Relaxed crystal structures

FeCrF6 (R-3), relaxed in PBE0:
{"group": "R-3", "cell": {"a": 5.194, "c": 13.269}, "sites": [["Fe", "3a", 0, 0, 0], ["Cr", "3b", 0, 0, 0.5], ["F", "18f", 0.2561, 0.3362, 0.0839]]}
